Relaxed structures from a DFT study of N at the coincidence interface of Mo(110) with Ti-terminated TiN(111)

They can include metastable forms and reference structures, such as a clean host or a free molecule. Learned potentials proposed many of the starting structures, and made any amorphous part.

A periodic cell (Mo84N40Ti52), relaxed in r2SCAN with the first 40 atoms held:
176
Lattice="7.2762 2.5725 0 -1.819 12.8626 0 1.4082 1.3979 23.1221" pbc="T T T"
N 3.259 3.461 18.85
N 6.189 3.461 18.849
N 0.016 13.747 18.849
N 1.681 6.017 18.855
N 4.643 6.024 18.851
N 7.595 6.029 18.851
N 3.031 8.578 18.867
N 5.992 8.583 18.862
N 7.358 11.148 18.868
N 1.496 11.155 18.86
N 4.421 11.15 18.865
N 2.935 13.741 18.851
N 5.852 13.734 18.855
Ti 1.846 2.611 20.042
Ti 4.768 2.605 20.049
Ti 3.209 5.189 20.025
Ti 6.176 5.189 20.032
Ti 1.546 7.737 20.031
Ti 4.521 7.745 20.024
Ti 7.502 7.755 20.022
Ti 2.92 10.304 20.05
Ti 5.861 10.306 20.041
Ti -0.001 10.304 20.053
Ti 1.472 12.885 20.053
Ti 4.369 12.88 20.054
Ti 5.852 15.462 20.052
Mo 3.229 3.897 22.427
Mo 5.931 3.897 22.409
Mo 2.426 6.517 22.389
Mo 5.132 6.501 22.402
Mo 7.82 6.482 22.423
Mo 1.534 9.121 22.399
Mo 4.26 9.118 22.399
Mo 6.982 9.105 22.392
Mo 0.562 11.66 22.371
Mo 3.323 11.675 22.378
Mo 6.073 11.687 22.39
Mo -0.437 14.193 22.389
Mo 2.311 14.204 22.375
Mo 5.072 14.217 22.37
Mo 0.965 1.257 1.49
Mo 0.067 3.84 1.518
Mo 2.788 3.836 1.514
Mo 5.512 3.835 1.498
Mo 1.906 6.411 1.504
Mo 4.627 6.412 1.516
Mo 0.992 8.989 1.47
Mo 3.726 8.987 1.477
Mo 6.457 8.984 1.489
Mo 0.063 11.556 1.464
Mo 2.797 11.56 1.464
Mo 5.533 11.562 1.465
Mo 1.876 14.121 1.479
Mo 4.606 14.124 1.471
Mo 1.897 2.564 3.712
Mo 4.621 2.562 3.711
Mo 0.988 5.138 3.717
Mo 3.717 5.138 3.717
Mo 6.447 5.136 3.719
Mo 0.084 7.709 3.702
Mo 2.809 7.712 3.708
Mo 5.535 7.712 3.714
Mo -0.827 10.28 3.693
Mo 1.904 10.281 3.693
Mo 4.635 10.282 3.698
Mo 0.984 12.854 3.698
Mo 3.717 12.853 3.691
Mo 5.53 15.427 3.703
Mo 0.999 1.294 5.944
Mo 0.084 3.865 5.946
Mo 5.54 3.869 5.945
Mo 1.91 6.435 5.944
Mo 4.635 6.437 5.947
Mo 1 9.006 5.926
Mo 3.731 9.009 5.936
Mo 6.459 9.008 5.94
Mo 0.093 11.585 5.928
Mo 2.825 11.581 5.919
Mo 5.552 11.579 5.919
Mo 1.913 14.162 5.929
Mo 4.643 14.156 5.933
Mo 2.813 3.866 5.95
Mo 0.105 7.732 8.148
Mo -0.791 10.303 8.145
Mo 1.933 10.311 8.126
Mo 4.658 10.304 8.139
Mo 1.03 12.886 8.145
Mo 3.767 12.897 8.12
Mo 5.546 15.471 8.146
Mo 1.911 2.584 8.174
Mo 4.646 2.591 8.17
Mo 3.725 5.149 8.178
Mo 0.996 5.154 8.177
Mo 6.455 5.154 8.179
Mo 2.812 7.733 8.154
Mo 5.546 7.727 8.162
Mo 2.905 11.613 10.315
Mo 0.05 11.703 10.282
Mo 1.022 1.314 10.394
Mo 2.798 3.841 10.399
Mo 5.552 3.857 10.399
Mo 1.871 6.401 10.379
Mo 4.596 6.396 10.387
Mo 7.327 6.407 10.39
Mo 3.789 8.961 10.384
Mo 6.457 8.999 10.395
Mo 1.079 9.093 10.421
Mo 5.594 11.612 10.363
Mo 1.973 14.188 10.371
Mo 4.688 14.177 10.37
N 1.439 10.948 11.577
Ti 1.817 2.59 12.725
Ti 4.703 2.586 12.722
Ti 0.339 5.173 12.74
Ti 3.274 5.175 12.728
Ti 6.186 5.176 12.723
Ti 1.414 12.818 12.694
Ti 5.769 15.458 12.73
Ti 1.677 7.707 12.771
Ti 4.657 7.751 12.756
Ti 0.025 10.282 12.814
Ti 2.966 10.269 12.775
Ti 5.972 10.306 12.777
Ti 4.359 12.862 12.757
N 3.256 1.72 13.918
N 1.774 4.321 13.914
N 4.697 4.317 13.916
N 7.615 4.312 13.922
N 0.205 6.889 13.929
N 3.171 6.897 13.918
N 6.118 6.899 13.914
N 4.526 9.455 13.943
N 0 12.015 13.933
N 2.938 12.007 13.936
N 4.351 14.587 13.931
N 1.558 9.438 13.969
N 5.87 12.007 13.966
Ti 3.22 3.456 15.123
Ti 6.145 3.451 15.121
Ti 1.699 6.032 15.137
Ti 4.636 6.035 15.129
Ti 7.571 6.029 15.127
Ti 6.03 8.603 15.139
Ti 4.456 11.159 15.149
Ti -0.022 13.738 15.12
Ti 2.901 13.746 15.122
Ti 5.83 13.731 15.141
Ti 0.117 8.584 15.162
Ti 3.092 8.588 15.158
Ti 1.512 11.163 15.165
N 1.791 2.593 16.381
N 4.718 2.594 16.387
N 3.196 5.163 16.383
N 6.135 5.165 16.382
N 1.624 7.732 16.398
N 4.579 7.731 16.394
N 7.529 7.732 16.387
N 0.058 10.306 16.408
N 3 10.303 16.408
N 5.947 10.303 16.407
N 1.473 12.883 16.395
N 4.397 12.879 16.4
N 5.824 15.457 16.39
Ti 1.748 4.307 17.648
Ti 3.12 6.869 17.645
Ti 6.073 6.876 17.645
Ti 4.498 9.436 17.649
Ti 7.448 9.434 17.649
Ti 4.692 4.31 17.65
Ti 7.631 4.312 17.653
Ti 1.558 9.433 17.657
Ti 0.044 12.02 17.656
Ti 2.972 12.016 17.654
Ti 5.902 12.013 17.657
Ti 1.467 14.598 17.651
Ti 4.397 14.597 17.653

A periodic cell (Mo84N40Ti52), relaxed in r2SCAN with the first 40 atoms held:
176
Lattice="7.2762 2.5725 0 -1.819 12.8626 0 1.4082 1.3979 23.1221" pbc="T T T"
N 3.259 3.461 18.85
N 6.189 3.461 18.849
N 0.016 13.747 18.849
N 1.681 6.017 18.855
N 4.643 6.024 18.851
N 7.595 6.029 18.851
N 3.031 8.578 18.867
N 5.992 8.583 18.862
N 7.358 11.148 18.868
N 1.496 11.155 18.86
N 4.421 11.15 18.865
N 2.935 13.741 18.851
N 5.852 13.734 18.855
Ti 1.846 2.611 20.042
Ti 4.768 2.605 20.049
Ti 3.209 5.189 20.025
Ti 6.176 5.189 20.032
Ti 1.546 7.737 20.031
Ti 4.521 7.745 20.024
Ti 7.502 7.755 20.022
Ti 2.92 10.304 20.05
Ti 5.861 10.306 20.041
Ti -0.001 10.304 20.053
Ti 1.472 12.885 20.053
Ti 4.369 12.88 20.054
Ti 5.852 15.462 20.052
Mo 3.229 3.897 22.427
Mo 5.931 3.897 22.409
Mo 2.426 6.517 22.389
Mo 5.132 6.501 22.402
Mo 7.82 6.482 22.423
Mo 1.534 9.121 22.399
Mo 4.26 9.118 22.399
Mo 6.982 9.105 22.392
Mo 0.562 11.66 22.371
Mo 3.323 11.675 22.378
Mo 6.073 11.687 22.39
Mo -0.437 14.193 22.389
Mo 2.311 14.204 22.375
Mo 5.072 14.217 22.37
Mo 0.952 1.255 1.489
Mo 0.055 3.836 1.521
Mo 2.774 3.835 1.509
Mo 5.499 3.83 1.5
Mo 1.893 6.409 1.505
Mo 4.612 6.41 1.515
Mo 0.98 8.986 1.469
Mo 3.714 8.984 1.478
Mo 6.444 8.982 1.49
Mo 0.051 11.553 1.466
Mo 2.786 11.557 1.463
Mo 5.521 11.559 1.466
Mo 1.863 14.117 1.481
Mo 4.595 14.121 1.469
Mo 1.873 2.558 3.715
Mo 4.6 2.56 3.707
Mo 0.964 5.137 3.714
Mo 3.695 5.134 3.718
Mo 6.424 5.134 3.714
Mo 0.06 7.707 3.704
Mo 2.784 7.709 3.71
Mo 5.511 7.709 3.714
Mo -0.849 10.276 3.693
Mo 1.883 10.277 3.695
Mo 4.611 10.277 3.698
Mo 0.962 12.849 3.695
Mo 3.695 12.848 3.695
Mo 5.508 15.422 3.703
Mo 0.968 1.294 5.933
Mo 0.05 3.862 5.947
Mo 2.775 3.865 5.942
Mo 5.509 3.862 5.945
Mo 1.874 6.434 5.944
Mo 4.599 6.433 5.942
Mo 0.967 9.006 5.935
Mo 3.696 9.005 5.938
Mo 6.425 9.003 5.942
Mo 0.064 11.574 5.924
Mo 2.789 11.573 5.921
Mo 5.514 11.574 5.926
Mo 1.879 14.15 5.936
Mo 4.608 14.151 5.929
Mo 4.585 2.603 8.142
Mo -0.838 10.308 8.134
Mo 1.888 10.299 8.147
Mo 4.616 10.298 8.143
Mo 0.989 12.888 8.133
Mo 3.708 12.868 8.144
Mo 5.532 15.453 8.147
Mo 1.87 2.583 8.171
Mo 0.951 5.147 8.174
Mo 3.679 5.151 8.175
Mo 6.411 5.152 8.172
Mo 0.045 7.73 8.151
Mo 2.776 7.725 8.153
Mo 5.5 7.725 8.17
Mo 0.124 11.598 10.349
Mo 4.53 14.277 10.266
Mo 0.991 1.307 10.376
Mo 2.75 3.841 10.395
Mo 5.492 3.877 10.393
Mo 1.82 6.391 10.383
Mo 4.541 6.398 10.382
Mo 7.28 6.4 10.392
Mo 1.018 8.977 10.386
Mo 3.687 9.006 10.399
Mo 6.378 8.975 10.386
Mo 2.834 11.614 10.35
Mo 5.58 11.667 10.413
Mo 1.894 14.163 10.379
N 5.865 13.51 11.576
Ti 1.807 2.584 12.72
Ti 4.693 2.593 12.724
Ti 0.354 5.169 12.732
Ti 3.279 5.173 12.723
Ti 6.195 5.161 12.724
Ti 4.682 7.739 12.748
Ti 5.797 15.387 12.693
Ti 1.709 7.739 12.764
Ti 0.046 10.256 12.802
Ti 3.024 10.295 12.777
Ti 6.003 10.269 12.776
Ti 1.446 12.861 12.751
Ti 4.383 12.854 12.786
N 3.259 1.725 13.928
N 1.782 4.316 13.912
N 4.703 4.312 13.916
N 7.622 4.292 13.914
N 0.231 6.889 13.923
N 3.188 6.894 13.915
N 6.128 6.892 13.911
N 4.539 9.454 13.936
N 0.023 12.004 13.943
N 4.365 14.584 13.924
N 1.596 9.442 13.958
N 2.951 12.004 13.958
N 5.904 12.002 13.971
Ti 6.155 3.448 15.118
Ti 3.227 3.451 15.121
Ti 1.707 6.031 15.131
Ti 4.646 6.027 15.129
Ti 7.575 6.027 15.123
Ti 3.096 8.596 15.143
Ti 6.043 8.598 15.141
Ti -0.018 13.746 15.122
Ti 2.911 13.729 15.132
Ti 0.157 8.578 15.165
Ti 1.53 11.156 15.15
Ti 4.461 11.154 15.157
Ti 5.861 13.733 15.164
N 1.796 2.592 16.383
N 4.723 2.593 16.386
N 3.203 5.161 16.381
N 6.14 5.162 16.379
N 1.639 7.727 16.401
N 4.588 7.729 16.391
N 7.535 7.731 16.384
N 0.07 10.303 16.41
N 3.013 10.301 16.409
N 5.959 10.302 16.402
N 1.477 12.88 16.397
N 4.408 12.878 16.405
N 5.829 15.455 16.391
Ti 1.749 4.306 17.647
Ti 4.694 4.31 17.649
Ti 7.632 4.309 17.65
Ti 3.124 6.869 17.644
Ti 6.078 6.873 17.645
Ti 7.449 9.435 17.648
Ti 1.562 9.436 17.652
Ti 4.506 9.431 17.652
Ti 0.049 12.02 17.656
Ti 2.977 12.017 17.657
Ti 5.904 12.008 17.658
Ti 1.472 14.601 17.654
Ti 4.397 14.597 17.657

A periodic cell (Mo84N40Ti52), relaxed in r2SCAN with the first 40 atoms held:
176
Lattice="7.2762 2.5725 0 -1.819 12.8626 0 1.4082 1.3979 23.1221" pbc="T T T"
N 3.259 3.461 18.85
N 6.189 3.461 18.849
N 0.016 13.747 18.849
N 1.681 6.017 18.855
N 4.643 6.024 18.851
N 7.595 6.029 18.851
N 3.031 8.578 18.867
N 5.992 8.583 18.862
N 7.358 11.148 18.868
N 1.496 11.155 18.86
N 4.421 11.15 18.865
N 2.935 13.741 18.851
N 5.852 13.734 18.855
Ti 1.846 2.611 20.042
Ti 4.768 2.605 20.049
Ti 3.209 5.189 20.025
Ti 6.176 5.189 20.032
Ti 1.546 7.737 20.031
Ti 4.521 7.745 20.024
Ti 7.502 7.755 20.022
Ti 2.92 10.304 20.05
Ti 5.861 10.306 20.041
Ti -0.001 10.304 20.053
Ti 1.472 12.885 20.053
Ti 4.369 12.88 20.054
Ti 5.852 15.462 20.052
Mo 3.229 3.897 22.427
Mo 5.931 3.897 22.409
Mo 2.426 6.517 22.389
Mo 5.132 6.501 22.402
Mo 7.82 6.482 22.423
Mo 1.534 9.121 22.399
Mo 4.26 9.118 22.399
Mo 6.982 9.105 22.392
Mo 0.562 11.66 22.371
Mo 3.323 11.675 22.378
Mo 6.073 11.687 22.39
Mo -0.437 14.193 22.389
Mo 2.311 14.204 22.375
Mo 5.072 14.217 22.37
Mo 0.979 1.259 1.489
Mo 0.084 3.839 1.519
Mo 2.802 3.838 1.511
Mo 5.527 3.834 1.502
Mo 1.921 6.411 1.504
Mo 4.642 6.412 1.516
Mo 1.005 8.99 1.469
Mo 3.74 8.988 1.478
Mo 6.471 8.986 1.489
Mo 0.075 11.557 1.465
Mo 2.81 11.561 1.463
Mo 5.545 11.563 1.466
Mo 1.889 14.122 1.481
Mo 4.619 14.126 1.47
Mo 1.923 2.562 3.717
Mo 4.646 2.564 3.708
Mo 1.015 5.137 3.716
Mo 3.745 5.135 3.719
Mo 6.472 5.136 3.718
Mo 0.111 7.71 3.702
Mo 2.837 7.71 3.706
Mo 5.563 7.711 3.712
Mo -0.802 10.281 3.688
Mo 1.929 10.282 3.693
Mo 4.658 10.282 3.696
Mo 1.009 12.854 3.698
Mo 3.741 12.854 3.694
Mo 5.553 15.425 3.707
Mo 1.035 1.296 5.944
Mo 0.126 3.864 5.95
Mo 2.852 3.864 5.949
Mo 1.952 6.434 5.941
Mo 4.676 6.435 5.947
Mo 1.045 9.008 5.918
Mo 3.769 9.005 5.929
Mo 6.5 9.008 5.937
Mo 0.134 11.586 5.929
Mo 2.859 11.586 5.927
Mo 5.591 11.583 5.915
Mo 1.95 14.157 5.941
Mo 4.679 14.163 5.925
Mo 5.581 3.866 5.952
Mo 0.161 7.731 8.133
Mo -0.726 10.329 8.108
Mo 1.992 10.305 8.146
Mo 4.711 10.31 8.12
Mo 1.055 12.898 8.148
Mo 3.81 12.887 8.142
Mo 1.961 2.581 8.181
Mo 4.693 2.586 8.174
Mo 6.506 5.149 8.181
Mo 1.05 5.152 8.168
Mo 3.777 5.152 8.181
Mo 2.88 7.733 8.154
Mo 5.59 7.731 8.16
Mo 5.608 15.457 8.167
Mo 5.7 11.624 10.287
Mo 2.849 11.696 10.3
Mo 1.085 1.297 10.401
Mo 2.851 3.842 10.397
Mo 5.602 3.853 10.404
Mo 1.963 6.419 10.388
Mo 4.652 6.403 10.379
Mo 7.387 6.4 10.393
Mo 6.572 8.945 10.376
Mo 1.094 9.035 10.375
Mo 3.871 9.088 10.428
Mo 0.206 11.616 10.36
Mo 2.014 14.181 10.392
Mo 4.775 14.201 10.362
N 4.296 10.957 11.576
Ti 1.812 2.605 12.724
Ti 4.714 2.59 12.726
Ti 0.319 5.186 12.746
Ti 3.263 5.177 12.734
Ti 6.186 5.177 12.727
Ti 4.315 12.82 12.697
Ti 1.392 12.885 12.736
Ti 5.781 15.448 12.723
Ti 1.642 7.743 12.774
Ti 4.623 7.715 12.766
Ti 0.005 10.289 12.761
Ti 2.949 10.281 12.842
Ti 5.891 10.282 12.75
N 3.249 1.739 13.927
N 1.766 4.329 13.915
N 4.691 4.321 13.917
N 7.61 4.315 13.92
N 0.181 6.893 13.929
N 3.143 6.895 13.924
N 6.104 6.902 13.916
N -0.013 12.014 13.934
N 2.914 12.019 13.941
N 5.857 12.011 13.929
N 4.347 14.582 13.92
N 1.516 9.436 13.973
N 4.491 9.445 13.966
Ti 3.216 3.457 15.126
Ti 6.14 3.455 15.123
Ti 1.686 6.034 15.135
Ti 4.627 6.035 15.134
Ti 7.562 6.036 15.127
Ti 0.106 8.588 15.148
Ti 1.475 11.161 15.15
Ti -0.033 13.741 15.123
Ti 2.897 13.738 15.123
Ti 5.821 13.746 15.122
Ti 3.05 8.586 15.167
Ti 6.024 8.596 15.151
Ti 4.44 11.167 15.167
N 1.786 2.595 16.383
N 4.714 2.595 16.384
N 3.189 5.164 16.385
N 6.129 5.166 16.382
N 1.608 7.731 16.403
N 4.567 7.734 16.393
N 7.519 7.734 16.389
N 0.045 10.305 16.402
N 2.988 10.307 16.41
N 5.934 10.304 16.406
N 1.467 12.884 16.395
N 4.394 12.883 16.398
N 5.819 15.457 16.39
Ti 1.743 4.309 17.648
Ti 3.118 6.868 17.647
Ti 6.068 6.875 17.646
Ti 7.44 9.44 17.645
Ti 4.691 4.31 17.652
Ti 7.628 4.313 17.653
Ti 1.555 9.437 17.656
Ti 4.494 9.433 17.655
Ti 0.042 12.02 17.652
Ti 2.967 12.016 17.656
Ti 5.896 12.013 17.653
Ti 1.466 14.601 17.654
Ti 4.393 14.595 17.65

A periodic cell (Mo84N40Ti52), relaxed in r2SCAN with the first 40 atoms held:
176
Lattice="7.2762 2.5725 0 -1.819 12.8626 0 1.4082 1.3979 23.1221" pbc="T T T"
N 3.259 3.461 18.85
N 6.189 3.461 18.849
N 0.016 13.747 18.849
N 1.681 6.017 18.855
N 4.643 6.024 18.851
N 7.595 6.029 18.851
N 3.031 8.578 18.867
N 5.992 8.583 18.862
N 7.358 11.148 18.868
N 1.496 11.155 18.86
N 4.421 11.15 18.865
N 2.935 13.741 18.851
N 5.852 13.734 18.855
Ti 1.846 2.611 20.042
Ti 4.768 2.605 20.049
Ti 3.209 5.189 20.025
Ti 6.176 5.189 20.032
Ti 1.546 7.737 20.031
Ti 4.521 7.745 20.024
Ti 7.502 7.755 20.022
Ti 2.92 10.304 20.05
Ti 5.861 10.306 20.041
Ti -0.001 10.304 20.053
Ti 1.472 12.885 20.053
Ti 4.369 12.88 20.054
Ti 5.852 15.462 20.052
Mo 3.229 3.897 22.427
Mo 5.931 3.897 22.409
Mo 2.426 6.517 22.389
Mo 5.132 6.501 22.402
Mo 7.82 6.482 22.423
Mo 1.534 9.121 22.399
Mo 4.26 9.118 22.399
Mo 6.982 9.105 22.392
Mo 0.562 11.66 22.371
Mo 3.323 11.675 22.378
Mo 6.073 11.687 22.39
Mo -0.437 14.193 22.389
Mo 2.311 14.204 22.375
Mo 5.072 14.217 22.37
Mo 0.94 1.252 1.491
Mo 0.042 3.835 1.517
Mo 2.761 3.831 1.511
Mo 5.486 3.828 1.499
Mo 1.879 6.408 1.503
Mo 4.6 6.407 1.518
Mo 0.967 8.985 1.47
Mo 3.7 8.983 1.477
Mo 6.431 8.981 1.49
Mo 0.04 11.551 1.464
Mo 2.773 11.555 1.463
Mo 5.509 11.558 1.464
Mo 1.852 14.115 1.479
Mo 4.583 14.119 1.471
Mo 1.852 2.558 3.712
Mo 4.579 2.556 3.707
Mo 0.941 5.135 3.715
Mo 3.673 5.134 3.713
Mo 6.4 5.128 3.718
Mo 0.034 7.707 3.705
Mo 2.76 7.708 3.709
Mo 5.487 7.71 3.71
Mo -0.871 10.274 3.694
Mo 1.859 10.274 3.695
Mo 4.586 10.277 3.7
Mo 0.941 12.845 3.698
Mo 3.674 12.846 3.694
Mo 5.486 15.418 3.7
Mo 0.932 1.284 5.939
Mo 0.01 3.864 5.937
Mo 2.744 3.86 5.943
Mo 5.479 3.864 5.936
Mo 1.838 6.432 5.938
Mo 4.565 6.432 5.943
Mo 0.932 9.003 5.935
Mo 3.663 9.001 5.938
Mo 6.388 9.005 5.941
Mo 0.026 11.569 5.924
Mo 2.752 11.571 5.927
Mo 5.479 11.576 5.934
Mo 1.845 14.147 5.932
Mo 4.579 14.142 5.929
Mo 1.805 2.601 8.137
Mo 4.576 2.587 8.148
Mo 0.007 7.725 8.146
Mo 1.85 10.294 8.142
Mo 4.555 10.302 8.149
Mo 0.931 12.863 8.143
Mo 3.665 12.879 8.141
Mo 5.487 15.453 8.143
Mo 3.635 5.15 8.168
Mo 0.904 5.151 8.169
Mo 6.37 5.151 8.171
Mo 2.73 7.725 8.161
Mo 5.454 7.72 8.168
Mo -0.884 10.297 8.156
Mo 0.07 11.614 10.345
Mo 1.73 14.278 10.252
Mo 0.914 1.287 10.385
Mo 2.686 3.87 10.39
Mo 5.464 3.865 10.379
Mo 1.761 6.393 10.377
Mo 4.493 6.39 10.384
Mo 7.228 6.401 10.388
Mo 0.917 9.015 10.397
Mo 3.607 8.983 10.393
Mo 6.323 8.965 10.385
Mo 5.524 11.566 10.38
Mo 2.806 11.668 10.405
Mo 4.616 14.158 10.382
N 3.017 13.502 11.575
Ti 4.725 2.522 12.692
Ti 1.799 2.592 12.72
Ti 0.363 5.17 12.725
Ti 3.29 5.16 12.724
Ti 6.185 5.155 12.718
Ti 4.699 7.737 12.74
Ti 5.818 15.435 12.747
Ti 1.738 7.734 12.755
Ti 0.078 10.29 12.773
Ti 3.054 10.26 12.779
Ti 6.031 10.299 12.77
Ti 4.409 12.821 12.826
Ti 1.473 12.856 12.76
N 3.275 1.721 13.916
N 1.789 4.313 13.912
N 4.711 4.293 13.91
N 7.625 4.3 13.924
N 0.251 6.889 13.916
N 3.198 6.89 13.909
N 6.138 6.888 13.909
N 1.597 9.448 13.941
N 4.565 9.453 13.932
N 0.035 12.003 13.95
N 4.386 14.576 13.949
N 2.977 11.995 13.973
N 5.944 12.003 13.97
Ti 3.236 3.448 15.117
Ti 6.159 3.456 15.122
Ti 1.718 6.025 15.131
Ti 4.65 6.027 15.125
Ti 7.583 6.024 15.121
Ti 0.161 8.589 15.146
Ti 3.109 8.591 15.144
Ti 6.052 8.598 15.134
Ti -0.007 13.729 15.126
Ti 4.498 11.142 15.17
Ti 1.53 11.152 15.151
Ti 2.935 13.732 15.163
Ti 5.882 13.729 15.152
N 1.8 2.592 16.382
N 4.727 2.593 16.388
N 3.208 5.159 16.379
N 6.145 5.162 16.38
N 1.646 7.726 16.396
N 4.594 7.728 16.387
N 7.541 7.73 16.382
N 0.082 10.301 16.41
N 3.021 10.3 16.405
N 5.975 10.296 16.406
N 1.485 12.879 16.402
N 4.42 12.876 16.41
N 5.834 15.454 16.393
Ti 1.752 4.307 17.645
Ti 4.695 4.307 17.647
Ti 3.128 6.867 17.643
Ti 6.079 6.872 17.643
Ti 7.454 9.435 17.645
Ti 7.637 4.312 17.653
Ti 1.57 9.432 17.653
Ti 4.507 9.43 17.651
Ti 0.054 12.021 17.658
Ti 2.978 12.012 17.66
Ti 5.908 12.01 17.655
Ti 1.472 14.601 17.657
Ti 4.402 14.597 17.658

A periodic cell (Mo84N40Ti52), relaxed in r2SCAN with the first 40 atoms held:
176
Lattice="7.2762 2.5725 0 -1.819 12.8626 0 1.4082 1.3979 23.1221" pbc="T T T"
N 3.259 3.461 18.85
N 6.189 3.461 18.849
N 0.016 13.747 18.849
N 1.681 6.017 18.855
N 4.643 6.024 18.851
N 7.595 6.029 18.851
N 3.031 8.578 18.867
N 5.992 8.583 18.862
N 7.358 11.148 18.868
N 1.496 11.155 18.86
N 4.421 11.15 18.865
N 2.935 13.741 18.851
N 5.852 13.734 18.855
Ti 1.846 2.611 20.042
Ti 4.768 2.605 20.049
Ti 3.209 5.189 20.025
Ti 6.176 5.189 20.032
Ti 1.546 7.737 20.031
Ti 4.521 7.745 20.024
Ti 7.502 7.755 20.022
Ti 2.92 10.304 20.05
Ti 5.861 10.306 20.041
Ti -0.001 10.304 20.053
Ti 1.472 12.885 20.053
Ti 4.369 12.88 20.054
Ti 5.852 15.462 20.052
Mo 3.229 3.897 22.427
Mo 5.931 3.897 22.409
Mo 2.426 6.517 22.389
Mo 5.132 6.501 22.402
Mo 7.82 6.482 22.423
Mo 1.534 9.121 22.399
Mo 4.26 9.118 22.399
Mo 6.982 9.105 22.392
Mo 0.562 11.66 22.371
Mo 3.323 11.675 22.378
Mo 6.073 11.687 22.39
Mo -0.437 14.193 22.389
Mo 2.311 14.204 22.375
Mo 5.072 14.217 22.37
Mo 0.946 1.232 1.488
Mo 0.048 3.813 1.52
Mo 2.768 3.811 1.51
Mo 5.493 3.809 1.5
Mo 1.886 6.386 1.505
Mo 4.605 6.386 1.516
Mo 0.972 8.965 1.469
Mo 3.705 8.963 1.478
Mo 6.436 8.96 1.489
Mo 0.044 11.533 1.464
Mo 2.778 11.537 1.461
Mo 5.513 11.539 1.464
Mo 1.858 14.097 1.48
Mo 4.588 14.1 1.467
Mo 1.868 2.518 3.714
Mo 4.592 2.516 3.704
Mo 0.954 5.093 3.714
Mo 3.685 5.091 3.717
Mo 6.415 5.089 3.715
Mo 0.044 7.668 3.702
Mo 2.771 7.668 3.708
Mo 5.5 7.669 3.713
Mo -0.862 10.238 3.692
Mo 1.867 10.239 3.693
Mo 4.594 10.241 3.695
Mo 0.953 12.808 3.694
Mo 3.684 12.811 3.692
Mo 5.499 15.381 3.702
Mo 0.96 1.222 5.937
Mo 0.039 3.798 5.943
Mo 2.77 3.793 5.939
Mo 5.501 3.798 5.944
Mo 1.852 6.375 5.932
Mo 4.586 6.37 5.939
Mo 0.946 8.945 5.93
Mo 3.676 8.95 5.928
Mo 6.4 8.949 5.929
Mo 0.041 11.518 5.929
Mo 2.765 11.521 5.928
Mo 5.495 11.519 5.926
Mo 1.867 14.089 5.938
Mo 4.594 14.09 5.931
Mo 0.921 5.066 8.141
Mo 2.739 7.65 8.136
Mo 0.009 7.657 8.149
Mo -0.868 10.232 8.135
Mo 1.855 10.228 8.134
Mo 4.561 10.231 8.134
Mo 3.686 12.806 8.15
Mo 1.87 2.504 8.173
Mo 4.602 2.508 8.168
Mo 3.66 5.074 8.162
Mo 6.426 5.056 8.153
Mo 5.473 7.655 8.159
Mo 0.959 12.81 8.157
Mo 5.511 15.376 8.163
Mo 4.652 6.26 10.297
Mo 1.013 1.255 10.396
Mo 2.766 3.791 10.382
Mo 5.546 3.796 10.395
Mo 1.749 6.343 10.355
Mo 7.315 6.356 10.38
Mo 3.539 8.877 10.398
Mo 6.309 8.908 10.371
Mo 0.805 8.971 10.387
Mo 5.424 11.508 10.381
Mo 0.085 11.561 10.358
Mo 2.767 11.55 10.355
Mo 1.938 14.13 10.389
Mo 4.664 14.13 10.37
N 3.258 7.085 11.52
Ti 1.813 2.61 12.718
Ti 4.702 2.605 12.726
Ti 0.346 5.19 12.742
Ti 3.269 5.244 12.715
Ti 6.191 5.178 12.727
Ti 1.423 12.878 12.733
Ti 4.369 12.872 12.746
Ti 5.788 15.451 12.726
Ti 1.751 7.751 12.777
Ti 4.659 7.764 12.8
Ti 0.059 10.291 12.762
Ti 3.038 10.325 12.771
Ti 6.03 10.31 12.769
N 3.259 1.744 13.925
N 1.782 4.336 13.913
N 4.694 4.333 13.915
N 7.618 4.32 13.918
N 0.238 6.908 13.924
N 6.134 6.903 13.924
N 1.588 9.475 13.938
N 4.552 9.481 13.931
N 0.013 12.026 13.931
N 2.952 12.033 13.932
N 5.904 12.032 13.933
N 4.359 14.599 13.926
N 3.182 6.91 14.039
Ti 3.225 3.473 15.121
Ti 6.154 3.459 15.12
Ti 7.577 6.037 15.129
Ti 0.15 8.611 15.149
Ti 6.038 8.618 15.144
Ti 1.519 11.182 15.137
Ti 4.472 11.179 15.142
Ti -0.016 13.75 15.121
Ti 2.914 13.746 15.125
Ti 5.851 13.744 15.127
Ti 1.697 6.042 15.158
Ti 4.657 6.035 15.153
Ti 3.092 8.632 15.165
N 1.797 2.6 16.383
N 4.721 2.601 16.385
N 3.203 5.168 16.389
N 6.142 5.169 16.386
N 1.631 7.746 16.404
N 4.589 7.745 16.401
N 7.532 7.741 16.391
N 0.069 10.317 16.4
N 3.011 10.322 16.408
N 5.962 10.316 16.4
N 1.478 12.891 16.395
N 4.41 12.891 16.399
N 5.828 15.46 16.389
Ti 3.124 6.876 17.646
Ti 1.752 4.308 17.652
Ti 4.694 4.312 17.654
Ti 7.631 4.316 17.651
Ti 6.08 6.881 17.65
Ti 1.563 9.441 17.655
Ti 4.506 9.442 17.654
Ti 7.448 9.444 17.651
Ti 0.048 12.021 17.653
Ti 2.975 12.018 17.652
Ti 5.904 12.016 17.651
Ti 1.47 14.602 17.654
Ti 4.399 14.6 17.655
